Relaxed point defects in BiInRb2S4 (P2/c)

Each is one defect in a periodic cell, named by the atoms that it adds and removes. Nearby atoms may have rearranged, and its site needn't be the most stable one. Unless it was free, the lattice is the bulk crystal's, which may come from another functional.

One S vacancy (Bi6In6Rb12S23, charge +2), loosely relaxed in r2SCAN+rVV10:
47
Lattice="-2.0217 -8.096 6.6421 7.9731 -8.096 -0.0311 5.9514 8.096 6.611" pbc="T T T"
Bi 7.483 -7.096 1.583
Rb 3.482 -4.998 1.648
Rb 3.5 -1.056 1.658
S 0.626 -1.14 3.134
S 8.474 -4.98 3.244
S 0.501 -4.993 3.259
S 5.242 -7.101 3.371
S 5.505 -3.123 3.41
S 5.372 1.013 3.559
In 6.324 -5.253 4.692
Bi 6.466 -9.231 4.942
Bi 6.478 -0.913 4.895
In 6.447 -13.138 4.954
Rb 2.459 -7.1 4.972
Rb 2.48 -3.071 4.951
Rb 10.41 -3.046 4.952
Rb 2.472 0.973 4.991
In 6.478 3.109 5.044
S 7.58 -6.844 6.391
S 7.598 1.157 6.42
S 7.505 -11.243 6.532
S -0.394 -7.027 6.453
S 7.481 5.008 6.542
S 4.443 -13.081 6.698
S 4.596 -4.859 6.66
S 12.297 -1.113 6.745
S 4.401 3.132 6.719
S 4.35 -9.205 6.805
S 4.366 -1.163 6.799
Rb 9.439 -9.093 8.216
Bi 5.538 -7.026 8.192
Rb 9.426 -1.033 8.19
In 5.463 -11.165 8.254
Rb 1.475 -5.126 8.26
Rb 9.414 -4.98 8.284
Bi 5.436 1.063 8.285
In 5.466 5.021 8.289
In 5.178 -3.018 8.467
S 6.594 -9.172 9.731
S 6.576 -1.183 9.683
S 6.415 -4.911 9.835
S 11.385 -3.093 9.99
S 11.275 -6.964 10.065
S 3.27 -3.172 10.095
Rb 8.429 -7.026 11.563
Rb 8.427 -3.046 11.614
Bi 4.415 -1.02 11.638

One S vacancy (Bi6In6Rb12S23, charge -2), relaxed in r2SCAN+rVV10:
47
Lattice="-2.0217 -8.096 6.6421 7.9731 -8.096 -0.0311 5.9514 8.096 6.611" pbc="T T T"
Rb 3.436 -0.876 1.501
Bi 7.452 -7.001 1.629
Rb 3.461 -5.045 1.657
S 8.635 -4.988 2.949
S 0.643 -1.106 3.105
S 0.473 -4.94 3.209
S 5.298 -2.916 3.152
S 5.356 -6.91 3.486
S 5.347 0.985 3.565
In 6.415 -13.109 4.921
Rb 10.495 -3.154 4.861
Bi 6.326 -1.13 4.918
Rb 2.385 1.067 4.917
Bi 6.462 -9.087 4.952
Rb 2.509 -6.966 4.982
Rb 2.518 -3.098 4.958
In 6.506 3.041 4.985
In 6.623 -4.783 5.118
S -0.431 -6.924 6.404
S 7.486 -11.221 6.467
S 7.549 1.069 6.499
S 7.683 -7.238 6.603
S 7.479 4.989 6.552
S 4.37 -13.057 6.669
S 4.329 -9.212 6.722
S 4.165 -0.965 6.674
S 4.402 3.103 6.686
S 4.309 -5.112 6.808
S 12.204 -1.2 6.784
In 5.803 -3.076 8.087
In 5.444 -11.139 8.224
Rb 9.294 -4.968 8.176
Rb 9.464 -9.268 8.348
Bi 5.486 -7.051 8.271
Rb 1.511 -5.074 8.275
Bi 5.401 1.011 8.272
In 5.393 5.038 8.269
Rb 9.383 -0.991 8.352
S 6.553 -9.315 9.815
S 6.555 -5.221 10.034
S 3.537 -3.202 10.011
S 11.319 -3.128 9.963
S 6.615 -0.864 9.985
S 11.186 -6.963 10.063
Rb 8.365 -3.057 11.561
Bi 4.427 -1.057 11.566
Rb 8.416 -7.214 11.67

One S vacancy (Bi6In6Rb12S23, charge +1, atomic moments summing to 0.6 μB), loosely relaxed in r2SCAN+rVV10:
47
Lattice="-2.0217 -8.096 6.6421 7.9731 -8.096 -0.0311 5.9514 8.096 6.611" pbc="T T T"
Bi 7.482 -7.084 1.577
Rb 3.476 -5.001 1.642
Rb 3.523 -1.038 1.69
S 0.621 -1.136 3.121
S 8.494 -4.995 3.21
S 0.511 -4.984 3.258
S 5.24 -7.099 3.374
S 5.506 -3.171 3.42
S 5.388 1.138 3.465
In 6.353 -5.25 4.719
In 6.441 -13.127 4.943
Rb 2.526 0.978 4.946
Bi 6.462 -9.191 4.952
Rb 2.461 -7.087 4.986
Rb 2.488 -3.05 4.95
Rb 10.385 -3.057 4.954
In 6.43 3.039 4.984
Bi 6.643 -1.166 5.084
S 7.6 -6.864 6.354
S 7.59 1.147 6.427
S 7.494 -11.225 6.525
S -0.392 -7.001 6.46
S 7.46 4.982 6.518
S 4.434 -13.073 6.693
S 4.586 -4.862 6.657
S 12.285 -1.12 6.746
S 4.384 3.119 6.719
S 4.338 -9.209 6.81
S 4.356 -1.17 6.832
Rb 9.42 -9.056 8.207
Rb 1.489 -5.059 8.235
Rb 9.388 -4.948 8.236
Rb 9.399 -1.046 8.188
In 5.461 -11.162 8.268
Bi 5.464 -7.03 8.288
Bi 5.432 1.061 8.279
In 5.454 5.017 8.275
In 5.186 -3.016 8.453
S 6.601 -9.186 9.74
S 6.571 -1.168 9.713
S 6.444 -4.894 9.821
S 11.383 -3.093 9.985
S 11.259 -6.948 10.062
S 3.27 -3.123 10.099
Rb 8.414 -7.036 11.565
Rb 8.427 -3.044 11.612
Bi 4.41 -1.036 11.624

One S vacancy (Bi6In6Rb12S23, charge -1, atomic moments summing to 0.7 μB), loosely relaxed in r2SCAN+rVV10:
47
Lattice="-2.0217 -8.096 6.6421 7.9731 -8.096 -0.0311 5.9514 8.096 6.611" pbc="T T T"
Bi 7.456 -7.01 1.642
Rb 3.451 -0.929 1.556
Rb 3.468 -5.03 1.659
S 8.567 -4.979 3.075
S 0.634 -1.111 3.118
S 0.48 -4.955 3.215
S 5.351 -2.984 3.242
S 5.368 -6.886 3.52
S 5.364 0.974 3.58
In 6.423 -13.114 4.929
Rb 10.512 -3.112 4.856
Rb 2.416 1.029 4.948
Bi 6.464 -9.107 4.956
Rb 2.475 -7.037 4.953
Rb 2.49 -3.093 4.956
Bi 6.401 -1.132 4.961
In 6.503 3.048 4.973
In 6.539 -4.81 5.109
S -0.422 -6.954 6.411
S 7.488 -11.229 6.496
S 7.642 -7.13 6.546
S 7.576 1.097 6.472
S 7.476 4.992 6.532
S 4.391 -13.062 6.683
S 4.224 -1.04 6.717
S 4.409 3.115 6.678
S 4.328 -9.217 6.754
S 4.281 -5.106 6.766
S 12.245 -1.161 6.765
In 5.596 -3.113 8.117
In 5.452 -11.149 8.243
Rb 9.332 -4.947 8.172
Rb 9.45 -9.209 8.305
Bi 5.48 -7.069 8.27
Rb 1.468 -5.107 8.304
Rb 9.431 -0.968 8.318
Bi 5.421 1.033 8.265
In 5.407 5.042 8.267
S 6.569 -9.278 9.791
S 6.53 -5.115 9.939
S 6.601 -0.997 9.852
S 11.214 -6.954 10.049
S 3.507 -3.194 9.983
S 11.339 -3.114 9.967
Rb 8.422 -7.147 11.623
Rb 8.388 -3.058 11.576
Bi 4.431 -1.05 11.559

One S vacancy (Bi6In6Rb12S23, charge -3, atomic moments summing to 0.7 μB), loosely relaxed in r2SCAN+rVV10:
47
Lattice="-2.0217 -8.096 6.6421 7.9731 -8.096 -0.0311 5.9514 8.096 6.611" pbc="T T T"
Bi 7.45 -7.006 1.624
Rb 3.467 -0.885 1.568
Rb 3.472 -5.038 1.657
S 8.659 -4.99 2.92
S 0.635 -1.104 3.11
S 0.493 -4.929 3.224
S 5.366 -2.99 3.21
S 5.322 -6.97 3.429
S 5.255 1.208 3.423
In 6.421 -13.114 4.92
Rb 10.414 -3.167 4.906
Rb 2.545 -3.049 4.944
Rb 2.418 1.054 4.916
In 6.43 3.009 4.938
Bi 6.45 -9.069 4.963
Rb 2.52 -6.967 4.987
Bi 6.54 -1.218 5.032
In 6.664 -4.786 5.138
S 7.459 -11.203 6.449
S -0.411 -6.913 6.419
S 7.547 1.086 6.495
S 7.693 -7.301 6.602
S 7.467 4.975 6.556
S 4.362 -13.071 6.656
S 4.301 -9.217 6.727
S 4.229 -0.995 6.716
S 4.368 3.101 6.712
S 4.308 -5.07 6.753
S 12.205 -1.211 6.781
In 5.83 -3.071 8.064
In 5.432 -11.136 8.238
Rb 9.247 -4.997 8.168
Rb 1.508 -4.95 8.191
Rb 9.488 -9.273 8.338
Bi 5.397 -7.011 8.321
Rb 9.355 -1.033 8.311
Bi 5.399 0.995 8.269
In 5.388 5.025 8.279
S 6.591 -9.288 9.773
S 11.303 -3.158 9.95
S 6.626 -0.849 9.995
S 11.188 -6.972 10.065
S 6.551 -5.252 10.065
S 3.488 -3.151 10.063
Rb 8.351 -3.065 11.551
Bi 4.428 -1.077 11.582
Rb 8.419 -7.237 11.674

One Bi vacancy (Bi5In6Rb12S24, charge -3), relaxed in r2SCAN+rVV10:
47
Lattice="-2.0217 -8.096 6.6421 7.9731 -8.096 -0.0311 5.9514 8.096 6.611" pbc="T T T"
Rb 3.583 -5.066 1.629
Rb 3.405 -0.978 1.647
S 0.49 -4.998 3.193
S 0.644 -1.201 3.194
S 8.462 -4.918 3.251
S 5.379 -3.077 3.383
S 5.305 -6.991 3.532
S 5.326 1.101 3.467
Bi 6.503 -9.069 4.822
In 6.476 -5.095 4.85
Rb 10.456 -3.055 4.922
Bi 6.454 -1.078 4.948
Rb 2.401 1.008 4.874
In 6.454 3.092 4.932
Rb 2.469 -7.106 4.974
Rb 2.444 -3.169 4.997
In 6.423 -13.146 5.064
S -0.392 -6.999 6.377
S 7.59 1.151 6.43
S 7.63 -6.992 6.462
S 7.475 -3.107 6.546
S 7.521 4.98 6.525
S 4.389 -12.995 6.625
S 7.521 -11.223 6.553
S 4.451 -4.99 6.713
S 12.317 -1.164 6.732
S 4.413 3.103 6.66
S 4.277 -1.137 6.753
S 4.316 -9.191 6.873
In 5.449 -11.298 8.244
Rb 9.436 -5.007 8.25
Rb 9.521 -0.951 8.229
Rb 9.431 -9.149 8.266
Bi 5.459 -7.095 8.261
Rb 1.331 -5.141 8.322
In 5.444 -3.069 8.285
Bi 5.443 1.061 8.27
In 5.456 5.119 8.27
S 6.599 -1.104 9.681
S 6.592 -9.184 9.787
S 6.511 -4.964 9.893
S 3.405 -3.176 9.963
S 11.388 -3.101 9.959
S 11.238 -6.982 10.051
Rb 8.446 -2.947 11.553
Rb 8.487 -7.063 11.67
Bi 4.393 -0.948 11.717

One Bi vacancy (Bi5In6Rb12S24, charge -2, atomic moments summing to 0.6 μB), relaxed in r2SCAN+rVV10:
47
Lattice="-2.0217 -8.096 6.6421 7.9731 -8.096 -0.0311 5.9514 8.096 6.611" pbc="T T T"
Rb 3.576 -5.077 1.632
Rb 3.406 -0.976 1.651
S 0.485 -4.994 3.189
S 8.454 -4.926 3.231
S 0.622 -1.191 3.199
S 5.383 -3.085 3.388
S 5.351 -7.006 3.542
S 5.329 1.109 3.469
Bi 6.51 -9.079 4.825
In 6.474 -5.078 4.875
Rb 10.449 -3.068 4.926
Bi 6.448 -1.074 4.95
Rb 2.411 1.009 4.88
In 6.457 3.092 4.941
In 6.43 -13.146 5.042
Rb 2.475 -7.101 4.964
Rb 2.448 -3.163 4.99
S -0.401 -6.993 6.375
S 7.613 -7.009 6.444
S 7.584 1.143 6.427
S 7.507 -11.205 6.531
S 7.473 -3.117 6.537
S 7.516 4.991 6.522
S 4.406 -12.994 6.636
S 4.447 -4.987 6.722
S 12.319 -1.168 6.722
S 4.287 -1.142 6.75
S 4.418 3.105 6.669
S 4.334 -9.192 6.852
In 5.44 -11.27 8.245
Rb 9.515 -0.956 8.226
Rb 9.436 -9.144 8.263
Bi 5.455 -7.088 8.273
Rb 1.347 -5.122 8.314
Rb 9.433 -5.018 8.252
In 5.445 -3.065 8.289
Bi 5.445 1.056 8.263
In 5.457 5.11 8.267
S 6.584 -1.107 9.7
S 6.584 -9.205 9.775
S 6.5 -4.967 9.889
S 3.412 -3.152 9.989
S 11.387 -3.093 9.97
S 11.25 -6.985 10.065
Rb 8.435 -2.964 11.561
Rb 8.479 -7.07 11.665
Bi 4.395 -0.947 11.712

One In vacancy (Bi6In5Rb12S24, charge -3), relaxed in r2SCAN+rVV10:
47
Lattice="-2.0217 -8.096 6.6421 7.9731 -8.096 -0.0311 5.9514 8.096 6.611" pbc="T T T"
Rb 3.604 -4.902 1.588
Rb 3.545 -1.017 1.632
Bi 7.463 -6.898 1.654
S 0.648 -1.154 3.093
S 0.487 -4.961 3.176
S 5.306 -6.925 3.394
S 8.547 -5.205 3.399
S 5.368 -3.1 3.516
S 5.284 1.107 3.502
Rb 2.467 -6.929 4.861
In 6.437 -5.024 4.917
Rb 10.382 -3.093 4.872
Bi 6.493 -1.139 4.873
In 6.437 -13.095 4.995
Bi 6.451 -9.218 5.013
Rb 2.48 -3.08 4.955
In 6.483 3.046 4.952
Rb 2.467 0.842 5.059
S 7.58 -11.213 6.379
S -0.34 -6.988 6.43
S 7.563 -7.044 6.496
S 7.619 1.201 6.482
S 7.493 5.001 6.513
S 4.415 -13.18 6.58
S 4.226 -8.97 6.617
S 7.524 -3.135 6.557
S 4.423 -4.98 6.734
S 12.27 -1.177 6.713
S 4.401 3.108 6.671
S 4.294 -1.175 6.88
Rb 9.443 -0.979 8.228
Bi 5.455 1.038 8.244
Rb 9.348 -9.194 8.293
Bi 5.425 -7.181 8.261
Rb 9.417 -5.078 8.262
Rb 1.355 -5.016 8.325
In 5.446 -3.098 8.282
In 5.447 5.07 8.264
S 6.605 -1.112 9.756
S 6.614 -9.074 9.886
S 6.483 -4.936 9.876
S 11.341 -3.117 9.942
S 11.276 -7.011 10.039
S 3.395 -3.144 10.035
Rb 8.426 -7.061 11.59
Rb 8.485 -3.031 11.629
Bi 4.414 -1.036 11.603

One interstitial S atom (Bi6In6Rb12S25, charge -2), loosely relaxed in r2SCAN+rVV10:
49
Lattice="-2.0217 -8.096 6.6421 7.9731 -8.096 -0.0311 5.9514 8.096 6.611" pbc="T T T"
Bi 7.467 -7.054 1.574
Rb 3.621 -4.863 1.555
Rb 3.492 -1.211 1.878
S 0.368 -4.799 3.153
S 0.569 -1.121 3.192
S 8.57 -5.073 3.253
S 5.395 -6.938 3.449
S 5.551 -3.17 3.525
S 5.344 1.143 3.671
Rb 2.326 -6.902 3.996
In 6.394 -13.119 4.929
Rb 10.508 -3.114 4.917
Bi 6.444 -9.188 5.042
Rb 2.514 -3.129 4.969
Bi 6.588 -1.062 5.007
Rb 2.438 0.978 5.019
In 6.532 3.104 4.966
In 6.509 -5.04 5.062
S -0.465 -6.93 6.337
S 7.515 -7.015 6.436
S 7.626 -11.259 6.474
S 7.681 -3.083 6.565
S 7.64 1.171 6.576
S 7.419 5.036 6.577
S 4.418 -13.146 6.669
S 4.376 3.129 6.7
S 2.773 -7.259 6.761
S 4.579 -4.673 6.795
S 4.322 -1.055 6.784
S 12.241 -1.105 6.756
S 4.536 -9.684 7.069
Bi 4.939 -7.112 8.068
Rb 9.423 -9.141 8.244
Bi 5.353 1.077 8.191
Rb 9.33 -5.103 8.327
Rb 1.463 -5.046 8.345
Rb 9.461 -1.033 8.269
In 5.344 5.107 8.279
In 5.578 -3.083 8.387
In 5.73 -11.253 8.469
S 6.508 -1.145 9.719
S 6.684 -9.232 9.886
S 11.213 -7.011 10.025
S 6.527 -4.926 9.994
S 3.405 -3.116 10.039
S 11.265 -3.107 10.009
Rb 8.388 -7.062 11.579
Bi 4.407 -1.014 11.575
Rb 8.381 -2.825 11.698

One interstitial S atom (Bi6In6Rb12S25, charge -1, atomic moments summing to 0.7 μB), loosely relaxed in r2SCAN+rVV10:
49
Lattice="-2.0217 -8.096 6.6421 7.9731 -8.096 -0.0311 5.9514 8.096 6.611" pbc="T T T"
Bi 7.455 -7.067 1.61
Rb 3.598 -4.837 1.551
Rb 3.447 -1.032 1.765
S 0.356 -4.777 3.137
S 8.589 -5.073 3.279
S 0.533 -1.121 3.271
S 5.381 -6.898 3.401
S 5.478 -3.154 3.558
S 5.348 1.16 3.617
Rb 2.247 -6.828 4.204
In 6.4 -13.138 4.947
Rb 10.466 -3.062 4.931
In 6.465 -5.044 5.05
Rb 2.498 -3.08 4.971
Bi 6.53 -1.056 5.014
Rb 2.451 0.985 5.019
In 6.454 3.124 4.996
Bi 6.355 -9.212 5.079
S -0.351 -6.987 6.315
S 7.581 -11.267 6.483
S 7.543 -6.974 6.471
S 7.61 1.208 6.547
S 4.424 -13.226 6.647
S 3.529 -7.71 6.607
S 7.588 -3.078 6.577
S 7.412 5.06 6.558
S 4.352 3.164 6.698
S 4.514 -4.773 6.828
S 4.3 -1.057 6.783
S 12.235 -1.09 6.778
S 4.378 -9.881 7.025
Rb 9.408 -9.138 8.243
Rb 1.552 -5.208 8.196
Bi 5.352 1.122 8.2
Bi 5.364 -6.935 8.337
Rb 9.38 -5.028 8.305
In 5.462 -2.99 8.322
Rb 9.424 -0.973 8.288
In 5.341 5.152 8.29
In 5.672 -11.313 8.515
S 6.497 -1.117 9.724
S 6.636 -9.201 9.846
S 11.212 -6.978 10.023
S 6.478 -4.894 9.955
S 3.354 -3.128 10.019
S 11.275 -3.071 10.033
Rb 8.377 -7.082 11.58
Rb 8.352 -2.951 11.6
Bi 4.393 -1.003 11.565

One interstitial Rb atom (Bi6In6Rb13S24, charge +1), relaxed in r2SCAN+rVV10:
49
Lattice="-2.0217 -8.096 6.6421 7.9731 -8.096 -0.0311 5.9514 8.096 6.611" pbc="T T T"
Rb 3.492 -5.004 1.542
Bi 7.411 -7.019 1.635
Rb 3.225 -1.48 1.844
S 0.406 -4.851 3.164
S 0.492 -1.097 3.2
S 8.363 -4.934 3.285
S 5.296 -6.923 3.428
S 5.377 -3.112 3.426
S 5.267 1.19 3.602
Rb 2.305 -7.014 4.305
In 6.364 -13.068 4.915
Bi 6.325 -9.131 4.954
In 6.381 -4.981 4.984
Rb 10.363 -2.982 5.031
Bi 6.401 -1.023 4.994
Rb 2.376 1.041 4.98
In 6.39 3.091 4.979
Rb 2.351 -3.061 5.051
S -0.448 -6.862 6.398
S 7.369 -11.154 6.497
S 7.522 -6.94 6.461
S 7.529 1.145 6.469
S 7.384 4.982 6.487
S 7.446 -3.075 6.553
S 4.365 -13.076 6.688
S 4.422 -4.875 6.693
S 4.317 3.162 6.693
S 4.231 -9.316 6.828
S 4.265 -1.071 6.754
S 12.253 -1.061 6.765
Rb 2.42 -6.996 7.355
Rb 9.42 -9.009 8.227
In 5.396 -3.027 8.249
Rb 9.391 -1.017 8.215
Bi 5.338 1.115 8.223
In 5.338 -11.169 8.279
Rb 9.367 -4.993 8.276
In 5.329 5.097 8.25
Bi 5.601 -7.037 8.37
Rb 1.092 -4.543 8.615
S 6.58 -9.192 9.746
S 6.485 -1.151 9.697
S 6.437 -4.983 9.872
S 3.398 -3.052 10.03
S 11.276 -3.055 9.981
S 11.207 -6.934 10.072
Rb 8.377 -7.065 11.604
Rb 8.356 -3.054 11.552
Bi 4.389 -0.999 11.562

One interstitial Bi atom (Bi7In6Rb12S24, charge +5), loosely relaxed in r2SCAN+rVV10:
49
Lattice="-2.0217 -8.096 6.6421 7.9731 -8.096 -0.0311 5.9514 8.096 6.611" pbc="T T T"
Rb 3.21 -0.869 1.541
Rb 3.491 -5.103 1.598
Bi 7.136 -7.518 1.78
S 0.6 -4.946 3.056
S 0.422 -1.255 3.101
S 5.659 1.103 3.307
S 5.103 -2.954 3.432
S 5.161 -7.13 3.518
S 8.279 -5.9 4.415
In 6.591 -13.126 4.576
Rb 2.945 0.642 4.817
Bi 6.245 -9.201 4.887
Rb 2.277 -6.868 4.905
In 6.198 -4.661 4.907
Rb 10.416 -3.218 4.895
Rb 2.444 -3.054 4.965
In 6.582 3.047 4.961
Bi 6.586 -0.991 5.098
S 7.949 -7.159 6.05
S 7.686 -11.247 6.324
S 7.667 1.07 6.42
S 7.516 -3.091 6.529
S 4.47 2.994 6.543
S 7.505 4.951 6.493
S 4.036 -8.781 6.635
S -0.532 -6.623 6.603
S 4.566 -5.001 6.7
S 12.194 -1.223 6.746
S 4.455 -1.217 6.835
S 4.489 -12.666 7.018
Bi 6.756 -12.73 8.108
Rb 9.496 -5.122 8.082
In 5.407 4.873 8.106
Rb 9.515 -9.109 8.234
Rb 1.998 -5.042 8.238
Bi 5.483 1.01 8.231
In 4.59 -10.416 8.275
Bi 5.625 -6.906 8.257
Rb 9.353 -1.104 8.288
In 5.603 -2.992 8.355
S 6.526 -9.59 9.542
S 6.566 -4.939 9.83
S 11.342 -3.195 9.909
S 6.593 -1.078 9.852
S 11.328 -6.985 10.058
S 3.498 -3.029 10.068
Rb 8.472 -7.114 11.518
Bi 4.471 -1.111 11.545
Rb 8.462 -3.066 11.556

One interstitial Bi atom (Bi7In6Rb12S24, charge +3), loosely relaxed in r2SCAN+rVV10:
49
Lattice="-2.0217 -8.096 6.6421 7.9731 -8.096 -0.0311 5.9514 8.096 6.611" pbc="T T T"
Rb 3.489 -5.084 1.489
Bi 7.508 -7.044 1.59
Rb 3.196 -1.48 1.928
S 0.437 -4.897 3.114
S 0.471 -1.136 3.247
S 5.368 -6.971 3.334
S 8.466 -5.01 3.318
S 5.408 -3.229 3.4
S 5.279 1.112 3.385
Rb 2.377 -7.016 4.324
Bi 6.374 -9.148 4.845
In 6.446 -13.087 4.916
In 6.442 -5.138 4.89
Rb 2.469 0.965 4.934
Bi 6.405 -1.191 4.994
In 6.495 3.142 5.001
Rb 2.315 -3.154 5.08
Rb 10.416 -3.03 5.077
S 7.508 1.102 6.33
S 7.64 -6.982 6.426
S -0.221 -6.884 6.442
S 7.31 -11.114 6.507
S 7.342 -3.211 6.527
S 7.458 4.989 6.508
S 4.397 3.104 6.614
S 4.436 -13.072 6.696
S 4.353 -5.087 6.715
S 4.311 -1.194 6.728
S 12.345 -1.073 6.744
S 4.122 -9.126 6.875
Bi 2.824 -7.003 7.516
Rb 9.419 -1.054 8.127
Rb 9.476 -5.01 8.241
Bi 5.4 1.083 8.2
In 5.363 5.049 8.206
Rb 9.532 -9.044 8.251
In 5.435 -3.006 8.34
In 5.42 -11.298 8.358
Bi 5.94 -7.117 8.438
Rb 1.117 -4.496 8.561
S 6.576 -1.141 9.675
S 6.666 -9.313 9.756
S 6.525 -4.968 9.876
S 11.326 -3.072 9.952
S 11.301 -6.937 10.101
S 3.486 -3.088 10.057
Rb 8.464 -7.083 11.619
Rb 8.42 -3.026 11.58
Bi 4.505 -0.973 11.589

One interstitial Bi atom (Bi7In6Rb12S24, charge +4, atomic moments summing to 0.7 μB), loosely relaxed in r2SCAN+rVV10:
49
Lattice="-2.0217 -8.096 6.6421 7.9731 -8.096 -0.0311 5.9514 8.096 6.611" pbc="T T T"
Rb 3.51 -5.053 1.557
Rb 3.165 -0.847 1.602
Bi 7.197 -7.387 1.744
S 0.599 -4.939 3.016
S 0.397 -1.185 3.124
S 5.191 -7.004 3.5
S 5.253 -3.131 3.549
S 5.533 0.993 3.485
S 8.511 -5.62 3.711
In 6.589 -13.114 4.546
Bi 6.282 -9.112 4.92
Rb 2.272 -6.856 4.892
Rb 10.424 -3.177 4.914
Rb 2.555 -3.102 4.892
In 6.405 -5.043 5.05
Rb 2.71 0.663 5.039
In 6.551 2.997 4.995
Bi 6.562 -1.112 5.11
S 7.787 -11.117 6.079
S 7.604 -7.066 6.323
S 7.67 1.042 6.44
S 7.503 4.95 6.5
S -0.525 -6.534 6.61
S 7.548 -3.207 6.563
S 4.455 3 6.575
S 3.961 -8.793 6.658
S 12.227 -1.21 6.708
S 4.515 -5.002 6.76
S 4.481 -1.25 6.823
S 4.527 -12.632 6.969
Bi 6.829 -12.46 8.022
In 5.381 4.926 8.107
Rb 9.513 -9.119 8.192
Rb 9.497 -5.154 8.158
Bi 5.515 0.993 8.217
In 4.474 -10.425 8.313
Bi 5.549 -6.954 8.281
In 5.602 -3.058 8.347
Rb 9.394 -1.093 8.279
Rb 1.965 -5.144 8.387
S 6.528 -9.635 9.449
S 6.61 -1.106 9.818
S 6.527 -4.998 9.877
S 11.35 -3.174 9.894
S 11.336 -7.008 10.059
S 3.502 -3.03 10.069
Rb 8.461 -7.163 11.505
Rb 8.46 -3.072 11.526
Bi 4.476 -1.12 11.559

One interstitial Bi atom (Bi7In6Rb12S24, charge +2, atomic moments summing to 0.7 μB), loosely relaxed in r2SCAN+rVV10:
49
Lattice="-2.0217 -8.096 6.6421 7.9731 -8.096 -0.0311 5.9514 8.096 6.611" pbc="T T T"
Bi 7.397 -7.072 1.608
Rb 3.448 -5.024 1.597
Rb 3.237 -1.193 1.667
S 0.493 -1.111 3.148
S 8.4 -5.004 3.247
S 0.426 -4.933 3.181
S 5.383 -3.084 3.326
S 5.255 -6.954 3.47
S 5.2 1.164 3.629
Rb 2.263 -7.05 4.649
In 6.413 -13.154 4.933
Bi 6.366 -9.203 4.872
In 6.357 -4.972 4.856
Rb 2.346 -3.001 4.897
Rb 10.457 -3.136 5.002
Bi 6.425 -1.104 5.002
Rb 2.396 0.983 4.95
In 6.413 3.108 5.018
S 7.611 -6.913 6.331
S 7.554 1.134 6.388
S 7.393 -11.207 6.476
S -0.403 -6.981 6.458
S 7.431 -3.124 6.516
S 7.415 4.979 6.512
S 4.356 -4.744 6.576
S 4.372 -13.114 6.656
S 4.314 -1.098 6.71
S 4.37 3.096 6.692
S 4.225 -9.427 6.758
S 12.252 -1.13 6.76
Bi 3.673 -7.025 7.72
In 5.381 -11.298 8.239
Rb 9.525 -9.181 8.206
Rb 9.476 -4.959 8.228
Rb 9.38 -1.004 8.227
Bi 5.408 1.079 8.236
In 5.369 5.036 8.239
In 5.398 -2.973 8.252
Rb 1.158 -4.855 8.408
Bi 6.421 -7.107 8.594
S 6.512 -1.141 9.719
S 6.654 -9.454 9.771
S 6.459 -4.852 9.892
S 11.236 -6.973 10.046
S 3.405 -3.15 9.998
S 11.322 -3.093 9.976
Rb 8.375 -3.075 11.553
Bi 4.39 -1.032 11.576
Rb 8.457 -7.116 11.66

One interstitial In atom (Bi6In7Rb12S24, charge +3), loosely relaxed in r2SCAN+rVV10:
49
Lattice="-2.0217 -8.096 6.6421 7.9731 -8.096 -0.0311 5.9514 8.096 6.611" pbc="T T T"
Rb 3.505 -5.088 1.598
Rb 3.272 -0.882 1.636
Bi 7.242 -7.438 1.759
S 0.6 -4.966 3.063
S 0.475 -1.196 3.157
S 8.663 -5.347 3.427
S 5.28 -7.057 3.541
S 5.297 -3.173 3.509
S 5.411 1.054 3.514
In 6.564 -13.152 4.564
Rb 2.348 -6.905 4.899
Rb 2.529 -3.065 4.894
Rb 10.44 -3.09 4.874
Bi 6.362 -9.138 5.015
In 6.518 -5.056 5.022
Bi 6.498 -1.066 5.045
In 6.5 3.017 4.977
Rb 2.586 0.779 5.064
S 7.785 -11.201 6.357
S 7.59 -7.039 6.389
S 7.636 1.054 6.423
S -0.474 -6.684 6.517
S 7.556 -3.16 6.53
S 7.498 4.957 6.516
S 4.427 3.048 6.612
S 4.044 -8.903 6.666
S 4.52 -4.972 6.686
S 12.237 -1.211 6.741
S 4.394 -1.209 6.832
S 4.441 -12.74 6.871
In 6.716 -12.768 7.791
Rb 9.467 -5.095 8.194
Bi 5.471 0.985 8.202
In 5.404 4.916 8.155
In 4.673 -10.575 8.304
Rb 9.458 -9.11 8.265
Bi 5.496 -6.957 8.296
Rb 1.898 -5.063 8.327
In 5.559 -3.065 8.286
Rb 9.396 -1.083 8.284
S 6.488 -9.42 9.578
S 6.587 -1.107 9.788
S 6.498 -4.982 9.866
S 11.388 -3.157 9.938
S 11.298 -7.012 10.046
S 3.492 -3.048 10.07
Rb 8.436 -3.056 11.514
Rb 8.458 -7.094 11.552
Bi 4.475 -1.118 11.551

One interstitial In atom (Bi6In7Rb12S24, charge +1), relaxed in r2SCAN+rVV10:
49
Lattice="-2.0217 -8.096 6.6421 7.9731 -8.096 -0.0311 5.9514 8.096 6.611" pbc="T T T"
Bi 7.465 -7.043 1.608
Rb 3.499 -5.039 1.579
Rb 3.266 -1.437 1.82
S 0.438 -4.904 3.145
S 0.532 -1.144 3.205
S 8.434 -4.983 3.273
S 5.332 -6.958 3.436
S 5.436 -3.157 3.419
S 5.415 1.144 3.491
Rb 2.308 -7.045 4.418
In 6.412 -13.121 4.924
Bi 6.411 -9.147 4.932
In 6.453 -5.053 4.949
Rb 2.513 0.984 4.884
Rb 2.415 -3.173 5.049
Rb 10.46 -3.067 5.003
Bi 6.481 -1.096 4.979
In 6.48 3.078 4.966
S 7.694 -6.982 6.421
S -0.405 -6.905 6.391
S 7.582 1.11 6.435
S 7.412 -11.176 6.485
S 7.493 -3.128 6.529
S 7.441 4.96 6.488
S 4.396 -13.077 6.703
S 4.513 -5.001 6.731
S 4.339 -1.145 6.715
S 4.396 3.102 6.657
S 12.301 -1.104 6.759
S 4.317 -9.25 6.92
In 2.893 -7.034 7.508
Rb 9.52 -9.104 8.213
Rb 9.475 -4.998 8.249
Rb 9.433 -1.035 8.217
Bi 5.41 1.064 8.211
In 5.386 5.051 8.236
In 5.422 -11.208 8.3
In 5.464 -3.06 8.266
Bi 5.885 -7.076 8.415
Rb 1.143 -4.66 8.526
S 6.542 -1.171 9.686
S 6.71 -9.265 9.786
S 6.581 -4.96 9.901
S 11.253 -6.978 10.046
S 3.469 -3.126 10.004
S 11.337 -3.081 9.993
Rb 8.46 -7.085 11.63
Rb 8.43 -2.977 11.614
Bi 4.443 -1.007 11.563
